Relaxed structures from a DFT study of perovskite LaAlO3; (001) film at -1% biaxial strain

They can include metastable forms, forms that only their symmetry keeps from distorting, and reference structures, such as a clean host or a free molecule. Many lattices were held, and may come from another functional. Learned potentials proposed many of the starting structures, and made any amorphous part.

A crystal, started in the perovskite structure (LaAlO3), loosely relaxed in PBEsol while clamped as a (001) film:
{"group": "C2/m", "cell": {"a": 7.483, "b": 7.606, "c": 5.291, "beta": 135.0}, "sites": [["Al", "4e", 0.25, 0.25, 0], ["La", "4i", 0.2478, 0, 0.4977], ["O", "4g", 0, 0.2292, 0], ["O", "4h", 0, 0.2293, 0.5], ["O", "4i", 0.2104, 0.5, 0.9605]]}

A crystal, started in the perovskite structure (LaAlO3), relaxed in PBEsol while clamped as a (001) film:
{"group": "I4/mcm", "cell": {"a": 5.291, "c": 7.638}, "sites": [["Al", "4c", 0, 0, 0], ["La", "4b", 0, 0.5, 0.25], ["O", "4a", 0, 0, 0.25], ["O", "8h", 0.218, 0.282, 0]]}

A crystal, started in the perovskite structure (LaAlO3), relaxed in r2SCAN+rVV10 while clamped as a (001) film:
{"group": "I4/mcm", "cell": {"a": 5.293, "c": 7.635}, "sites": [["Al", "4c", 0, 0, 0], ["La", "4b", 0, 0.5, 0.25], ["O", "4a", 0, 0, 0.25], ["O", "8h", 0.2252, 0.2748, 0]]}

A crystal, started in the perovskite structure (LaAlO3), relaxed in LDA while clamped as a (001) film:
{"group": "I4/mcm", "cell": {"a": 5.248, "c": 7.575}, "sites": [["Al", "4c", 0, 0, 0], ["La", "4b", 0, 0.5, 0.25], ["O", "4a", 0, 0, 0.25], ["O", "8h", 0.2206, 0.2794, 0]]}

A crystal, started in the perovskite structure (LaAlO3), loosely relaxed in PBEsol while clamped as a (001) film:
{"group": "Fmmm", "cell": {"a": 7.483, "b": 7.483, "c": 7.603}, "sites": [["Al", "8c", 0, 0.25, 0.25], ["La", "8g", 0.2494, 0, 0], ["O", "8f", 0.25, 0.25, 0.25], ["O", "8h", 0, 0.2223, 0.5], ["O", "8i", 0, 0, 0.2218]]}

A crystal, started in the perovskite structure (LaAlO3), loosely relaxed in PBEsol while clamped as a (001) film:
{"group": "P4/mmm", "cell": {"a": 3.742, "c": 3.794}, "sites": [["Al", "1a", 0, 0, 0], ["La", "1d", 0.5, 0.5, 0.5], ["O", "1b", 0, 0, 0.5], ["O", "2f", 0, 0.5, 0]]}
